Relaxed structures from a DFT study of Al(N(CH3)2)2 adsorbed on Al/Sc-terminated Al3Sc(111)

They can include metastable forms and reference structures, such as a clean host or a free molecule. Learned potentials proposed many of the starting structures, and made any amorphous part.

A slab (Al49C4H12N2Sc16), relaxed in rev-vdW-DF2 with the first 32 atoms held:
83
Lattice="11.5808 0 0 -5.7904 10.0292 0 0 0 25" pbc="T T F"
Sc 0 0 6
Al 2.895 0 6
Sc 5.79 0 6
Al 8.686 0 6
Al -1.448 2.507 6
Al 1.448 2.507 6
Al 4.343 2.507 6
Al 7.238 2.507 6
Sc -2.895 5.015 6
Al 0 5.015 6
Sc 2.895 5.015 6
Al 5.79 5.015 6
Al -4.343 7.522 6
Al -1.448 7.522 6
Al 1.448 7.522 6
Al 4.343 7.522 6
Al 1.448 0.836 8.364
Al 4.343 0.836 8.364
Al 7.238 0.836 8.364
Al 10.133 0.836 8.364
Sc 0 3.343 8.364
Al 2.895 3.343 8.364
Sc 5.79 3.343 8.364
Al 8.686 3.343 8.364
Al -1.448 5.85 8.364
Al 1.448 5.85 8.364
Al 4.343 5.85 8.364
Al 7.238 5.85 8.364
Sc -2.895 8.358 8.364
Al 0 8.358 8.364
Sc 2.895 8.358 8.364
Al 5.79 8.358 8.364
Sc 2.896 1.671 10.727
Sc 8.689 1.671 10.709
Sc 0.003 6.683 10.709
Sc 5.785 6.689 10.709
Al 0.001 1.699 10.759
Al 5.787 1.687 10.812
Al -1.415 4.16 10.762
Al 1.425 4.165 10.76
Al 4.367 4.175 10.755
Al 7.208 4.165 10.759
Al -2.898 6.72 10.761
Al 2.892 6.727 10.77
Al -4.329 9.175 10.752
Al -1.461 9.188 10.814
Al 1.445 9.195 10.794
Al 4.306 9.176 10.769
Sc -2.892 5.013 13.045
Sc 0.002 -0.001 13.054
Sc 2.896 5.015 13.055
Al 1.443 2.513 13.187
Al 4.365 2.572 13.225
Al 7.25 2.562 13.168
Al 5.79 5.005 13.232
Al -4.335 7.526 13.232
Al -1.485 7.483 13.176
Al 1.502 7.515 13.19
Al -2.939 9.973 13.213
Al 2.931 9.985 13.187
Al -1.426 2.523 13.256
Al -0.003 4.987 13.257
Al 4.343 7.523 13.268
Sc 0.005 10.028 13.299
Al 4.085 0.951 15.408
N 5.741 0.049 15.675
H 6.864 1.844 15.923
H 1.455 2.087 15.933
H -0.989 8.184 15.951
H 7.817 0.346 16.08
H 0.785 8.164 16.123
C 6.837 0.811 16.301
C -0.127 8.757 16.326
N 3.194 1.391 16.911
C 1.877 1.997 16.946
H 6.726 0.849 17.402
H 1.904 3.013 17.389
H -0.229 8.853 17.425
H 1.172 1.391 17.549
H 4.727 0.759 18.224
C 3.732 1.221 18.249
H 3.824 2.192 18.776
H 3.076 0.576 18.867

A slab (Al49C4H12N2Sc16), relaxed in rev-vdW-DF2 with the first 32 atoms held:
83
Lattice="11.5808 0 0 -5.7904 10.0292 0 0 0 25" pbc="T T F"
Sc 0 0 6
Al 2.895 0 6
Sc 5.79 0 6
Al 8.686 0 6
Al -1.448 2.507 6
Al 1.448 2.507 6
Al 4.343 2.507 6
Al 7.238 2.507 6
Sc -2.895 5.015 6
Al 0 5.015 6
Sc 2.895 5.015 6
Al 5.79 5.015 6
Al -4.343 7.522 6
Al -1.448 7.522 6
Al 1.448 7.522 6
Al 4.343 7.522 6
Al 1.448 0.836 8.364
Al 4.343 0.836 8.364
Al 7.238 0.836 8.364
Al 10.133 0.836 8.364
Sc 0 3.343 8.364
Al 2.895 3.343 8.364
Sc 5.79 3.343 8.364
Al 8.686 3.343 8.364
Al -1.448 5.85 8.364
Al 1.448 5.85 8.364
Al 4.343 5.85 8.364
Al 7.238 5.85 8.364
Sc -2.895 8.358 8.364
Al 0 8.358 8.364
Sc 2.895 8.358 8.364
Al 5.79 8.358 8.364
Sc 2.908 1.673 10.709
Al -1.436 4.192 10.723
Sc -0.009 6.691 10.707
Sc 5.795 6.674 10.709
Al 1.441 9.177 10.723
Al 0.001 1.678 10.802
Al 5.777 1.699 10.752
Sc 8.656 1.689 10.773
Al 1.417 4.16 10.771
Al 4.38 4.157 10.758
Al 7.208 4.177 10.752
Al -2.903 6.742 10.765
Al 2.896 6.722 10.771
Al -4.351 9.198 10.826
Al -1.5 9.173 10.765
Al 4.338 9.189 10.802
Sc -2.881 5.035 13.024
Sc 2.928 4.995 13.041
Sc -0.011 10.007 13.025
Al -1.284 2.69 13.067
Al 2.819 9.796 13.066
Al 1.515 2.539 13.203
Al 4.411 2.496 13.244
Al 0.039 5.047 13.243
Al 5.834 4.961 13.244
Al 4.349 7.447 13.203
Al 1.439 7.472 13.243
Sc 11.524 0.032 13.34
Al -4.322 7.54 13.256
Al -1.465 7.532 13.264
Al -2.9 10.003 13.256
Al 7.288 2.478 13.583
Al 9.512 1.193 15.001
N 7.927 2.11 15.629
N 10.965 0.356 15.837
H 6.799 0.321 15.854
H 8.919 3.979 15.852
H 0.506 2.146 16.059
H 4.192 8.517 16.061
C 6.949 1.284 16.371
H 5.976 1.799 16.441
C 8.158 3.37 16.369
H 7.227 3.959 16.438
H 1.375 0.663 16.529
C 0.389 1.165 16.543
H 5.91 8.512 16.535
C 4.981 9.112 16.546
H 7.304 1.07 17.396
H 8.519 3.171 17.394
H 0.107 1.326 17.603
H 4.697 9.278 17.605

A slab (Al49C4H12N2Sc16), relaxed in rev-vdW-DF2 with the first 32 atoms held:
83
Lattice="11.5808 0 0 -5.7904 10.0292 0 0 0 25" pbc="T T F"
Sc 0 0 6
Al 2.895 0 6
Sc 5.79 0 6
Al 8.686 0 6
Al -1.448 2.507 6
Al 1.448 2.507 6
Al 4.343 2.507 6
Al 7.238 2.507 6
Sc -2.895 5.015 6
Al 0 5.015 6
Sc 2.895 5.015 6
Al 5.79 5.015 6
Al -4.343 7.522 6
Al -1.448 7.522 6
Al 1.448 7.522 6
Al 4.343 7.522 6
Al 1.448 0.836 8.364
Al 4.343 0.836 8.364
Al 7.238 0.836 8.364
Al 10.133 0.836 8.364
Sc 0 3.343 8.364
Al 2.895 3.343 8.364
Sc 5.79 3.343 8.364
Al 8.686 3.343 8.364
Al -1.448 5.85 8.364
Al 1.448 5.85 8.364
Al 4.343 5.85 8.364
Al 7.238 5.85 8.364
Sc -2.895 8.358 8.364
Al 0 8.358 8.364
Sc 2.895 8.358 8.364
Al 5.79 8.358 8.364
Sc 2.89 1.675 10.709
Sc 8.688 1.669 10.709
Sc 0.004 6.686 10.709
Sc 5.791 6.686 10.727
Al -0.003 1.713 10.769
Al 5.787 1.705 10.76
Al -1.451 4.181 10.794
Al 1.41 4.161 10.769
Al 4.358 4.16 10.755
Al 7.224 4.174 10.813
Al -2.897 6.701 10.814
Al 2.896 6.713 10.759
Al -4.32 9.191 10.753
Al -1.478 9.179 10.761
Al 1.48 9.175 10.762
Al 4.32 9.179 10.759
Sc 0.003 10.027 13.045
Sc 0.001 -0.001 13.054
Sc 2.895 5.013 13.054
Al -1.392 2.499 13.188
Al 4.351 2.513 13.232
Al 7.197 2.469 13.171
Al 0.033 4.971 13.189
Al 5.745 4.962 13.222
Al 4.336 7.524 13.186
Al -4.317 7.588 13.218
Al -1.434 7.574 13.175
Al -2.895 10.02 13.231
Al 1.447 2.507 13.268
Sc -2.892 5.012 13.299
Al 1.47 7.538 13.257
Al 2.892 10.002 13.257
Al 7.003 6.004 15.41
N 8.623 5.04 15.675
H 7.643 3.163 15.929
H -1.797 6.808 15.942
H 4.622 7.596 15.931
H 9.418 3.101 16.09
H -0.882 5.289 16.115
C 8.52 3.711 16.307
C -1.854 5.776 16.32
N 6.164 6.535 16.913
C 4.95 7.329 16.948
H 8.428 3.793 17.408
H -1.984 5.817 17.419
H 4.119 6.782 17.436
H 5.101 8.273 17.509
H 7.531 5.599 18.228
C 6.614 6.202 18.253
H 5.846 5.625 18.805
H 6.825 7.115 18.846

A slab (Al49C4H12N2Sc16), relaxed in rev-vdW-DF2 with the first 32 atoms held:
83
Lattice="11.5808 0 0 -5.7904 10.0292 0 0 0 25" pbc="T T F"
Sc 0 0 6
Al 2.895 0 6
Sc 5.79 0 6
Al 8.686 0 6
Al -1.448 2.507 6
Al 1.448 2.507 6
Al 4.343 2.507 6
Al 7.238 2.507 6
Sc -2.895 5.015 6
Al 0 5.015 6
Sc 2.895 5.015 6
Al 5.79 5.015 6
Al -4.343 7.522 6
Al -1.448 7.522 6
Al 1.448 7.522 6
Al 4.343 7.522 6
Al 1.448 0.836 8.364
Al 4.343 0.836 8.364
Al 7.238 0.836 8.364
Al 10.133 0.836 8.364
Sc 0 3.343 8.364
Al 2.895 3.343 8.364
Sc 5.79 3.343 8.364
Al 8.686 3.343 8.364
Al -1.448 5.85 8.364
Al 1.448 5.85 8.364
Al 4.343 5.85 8.364
Al 7.238 5.85 8.364
Sc -2.895 8.358 8.364
Al 0 8.358 8.364
Sc 2.895 8.358 8.364
Al 5.79 8.358 8.364
Sc 2.894 1.68 10.726
Sc 8.681 1.674 10.709
Sc -0.003 6.696 10.709
Sc 5.79 6.698 10.707
Al -0.012 1.706 10.757
Al 5.798 1.701 10.754
Al -1.429 4.168 10.758
Al 1.436 4.176 10.81
Al 4.347 4.18 10.809
Al 7.204 4.166 10.768
Al -2.897 6.733 10.77
Al 2.894 6.693 10.796
Al -4.323 9.19 10.757
Al -1.474 9.186 10.759
Al 1.473 9.182 10.762
Al 4.308 9.18 10.769
Sc -0.002 0.004 13.053
Sc 5.788 0.006 13.057
Sc -2.899 5.021 13.051
Al -1.447 2.522 13.233
Al 1.379 2.496 13.222
Al 4.41 2.507 13.214
Al 7.24 2.515 13.243
Al -0.056 4.995 13.154
Al 5.827 5.003 13.167
Al 1.463 7.588 13.182
Al 4.335 7.573 13.199
Al -2.904 10.019 13.174
Al 2.89 10.025 13.249
Sc 2.893 5.024 13.299
Al -4.327 7.548 13.263
Al -1.462 7.537 13.268
Al 2.909 3.062 15.409
N 2.877 4.946 15.675
H 3.057 0.2 15.928
H 0.761 5.03 15.918
H 4.988 5.074 15.949
H 1.589 6.6 16.085
H 4.122 6.623 16.118
C 1.67 5.517 16.3
C 4.062 5.537 16.324
C 2.997 0.619 16.944
N 2.933 2.068 16.91
H 2.103 0.183 17.434
H 1.689 5.397 17.401
H 4.029 5.404 17.423
H 3.887 0.267 17.504
H 2.816 3.72 18.226
C 2.871 2.625 18.251
H 1.983 2.254 18.801
H 3.763 2.344 18.846

A slab (Al49C4H12N2Sc16), relaxed in rev-vdW-DF2 with the first 32 atoms held:
83
Lattice="11.5808 0 0 -5.7904 10.0292 0 0 0 25" pbc="T T F"
Sc 0 0 6
Al 2.895 0 6
Sc 5.79 0 6
Al 8.686 0 6
Al -1.448 2.507 6
Al 1.448 2.507 6
Al 4.343 2.507 6
Al 7.238 2.507 6
Sc -2.895 5.015 6
Al 0 5.015 6
Sc 2.895 5.015 6
Al 5.79 5.015 6
Al -4.343 7.522 6
Al -1.448 7.522 6
Al 1.448 7.522 6
Al 4.343 7.522 6
Al 1.448 0.836 8.364
Al 4.343 0.836 8.364
Al 7.238 0.836 8.364
Al 10.133 0.836 8.364
Sc 0 3.343 8.364
Al 2.895 3.343 8.364
Sc 5.79 3.343 8.364
Al 8.686 3.343 8.364
Al -1.448 5.85 8.364
Al 1.448 5.85 8.364
Al 4.343 5.85 8.364
Al 7.238 5.85 8.364
Sc -2.895 8.358 8.364
Al 0 8.358 8.364
Sc 2.895 8.358 8.364
Al 5.79 8.358 8.364
Sc 2.895 1.67 10.714
Sc 8.69 1.67 10.709
Sc -0.008 6.692 10.704
Sc 5.793 6.687 10.715
Al 0.001 1.709 10.764
Al 5.798 1.695 10.75
Al -1.412 4.165 10.764
Al 1.442 4.182 10.798
Al 4.368 4.166 10.847
Al 7.22 4.162 10.755
Al -2.898 6.719 10.761
Al 2.891 6.688 10.797
Al -4.316 9.179 10.762
Al -1.477 9.181 10.759
Al 1.479 9.171 10.762
Al 4.313 9.176 10.761
Sc 11.577 0.003 13.048
Sc -2.892 5.019 13.049
Sc -0.001 10.028 13.045
Al 4.295 2.428 13.216
Al -1.438 2.524 13.248
Al 1.391 2.495 13.176
Al 7.22 2.524 13.169
Al -0.036 4.993 13.202
Al 5.837 5.087 13.245
Al -4.315 7.547 13.237
Al 1.448 7.568 13.197
Al 4.327 7.58 13.164
Al -2.903 9.991 13.235
Al 2.887 10.013 13.245
Sc 2.896 5.018 13.301
Al -1.456 7.529 13.257
Al 4.574 3.977 15.375
N 2.994 4.993 15.677
H 6.71 2.031 15.873
H 4.014 6.85 15.918
H 1.806 3.247 15.97
H 2.244 6.948 16.096
H 0.928 4.784 16.175
C 3.131 6.32 16.305
C 1.896 4.276 16.351
C 6.51 2.433 16.878
N 5.401 3.366 16.855
H 7.445 2.908 17.241
H 2.059 4.227 17.445
H 3.23 6.239 17.404
H 6.294 1.575 17.546
C 5.078 3.832 18.192
H 4.231 4.53 18.179
H 5.936 4.354 18.662
H 4.808 2.987 18.857
